Relaxed structures from a DFT study of the gas-phase protolysis AlH(CH3)2 + H2O2 → Al(CH3)2(OOH) + H2

They can include metastable forms and fragments. Learned potentials proposed many of the starting structures.

A free molecule (1 Al, 2 C, 7 H and 2 O atoms, singlet), relaxed in ωB97X-D3(BJ):
12
pbc="F F F"
Al 0.024 0.313 0.062
C -0.221 -1.142 1.335
H 0.493 -1.108 2.175
H -1.234 -1.107 1.776
H -0.127 -2.13 0.852
C -0.88 0.446 -1.651
H -0.926 -0.526 -2.171
H -0.385 1.168 -2.32
H -1.923 0.784 -1.522
O 0.869 1.775 0.681
O 1.882 0.91 0.018
H 2.428 0.619 0.765

The reactants' complex (1 Al, 2 C, 9 H and 2 O atoms, singlet), relaxed in ωB97X-D3(BJ):
14
pbc="F F F"
Al -0.398 0.121 0.071
C -0.311 -1.459 1.234
H 0.087 -1.247 2.242
H -1.322 -1.878 1.384
H 0.296 -2.27 0.796
C -0.813 -0.015 -1.832
H -0.509 0.889 -2.386
H -1.899 -0.14 -1.996
H -0.317 -0.879 -2.306
H -0.769 1.542 0.788
O 1.577 0.67 0.145
H 2.004 0.318 0.944
O 1.656 2.085 0.323
H 0.717 2.263 0.592
